Relaxed surfaces of Pt4Ni7Te (I4/mmm)

Miller indices refer to the conventional cell with roughly a = 3.8 Å, c = 48.2 Å. A slab's termination, or an adsorbate's site, needn't be the most stable one. Unless it was free, the lattice is the bulk crystal's, which may come from another functional.

A (001) slab with H added as an adsorbate (HNi28Pt16Te4, net moment 22.7 μB), relaxed in RPBE with the first 42 atoms held:
49
Lattice="3.762 3.762 0 -3.762 3.762 0 0 0 35.9415" pbc="T T F"
Te 0 0 5.73
Te 0 3.762 5.73
Ni 0 1.881 7.426
Ni -1.881 3.762 7.426
Ni 1.881 3.762 7.426
Ni 0 5.643 7.426
Pt 0 0 9.233
Pt 0 3.762 9.233
Ni -1.881 1.881 9.275
Ni 1.881 1.881 9.275
Ni 0 1.881 11.041
Ni -1.881 3.762 11.041
Ni 1.881 3.762 11.041
Ni 0 5.643 11.041
Pt 0 0 12.936
Pt -1.881 1.881 12.923
Pt 1.881 1.881 12.923
Pt 0 3.762 12.936
Ni 0 1.881 14.826
Ni -1.881 3.762 14.826
Ni 1.881 3.762 14.826
Ni 0 5.643 14.826
Pt 0 0 16.721
Pt -1.881 1.881 16.721
Pt 1.881 1.881 16.721
Pt 0 3.762 16.721
Ni 0 1.881 18.616
Ni -1.881 3.762 18.616
Ni 1.881 3.762 18.616
Ni 0 5.643 18.616
Pt 0 0 20.506
Pt -1.881 1.881 20.519
Pt 1.881 1.881 20.519
Pt 0 3.762 20.506
Ni 0 1.881 22.4
Ni -1.881 3.762 22.4
Ni 1.881 3.762 22.4
Ni 0 5.643 22.4
Pt 0 0 24.209
Ni -1.881 1.881 24.166
Ni 1.881 1.881 24.166
Pt 0 3.762 24.209
H -1.871 1.871 25.952
Ni -0.012 1.881 26.048
Ni -1.881 3.75 26.047
Ni 1.881 3.774 26.048
Ni 0.012 5.643 26.047
Te -3.761 3.761 27.75
Te -0.001 3.763 27.75
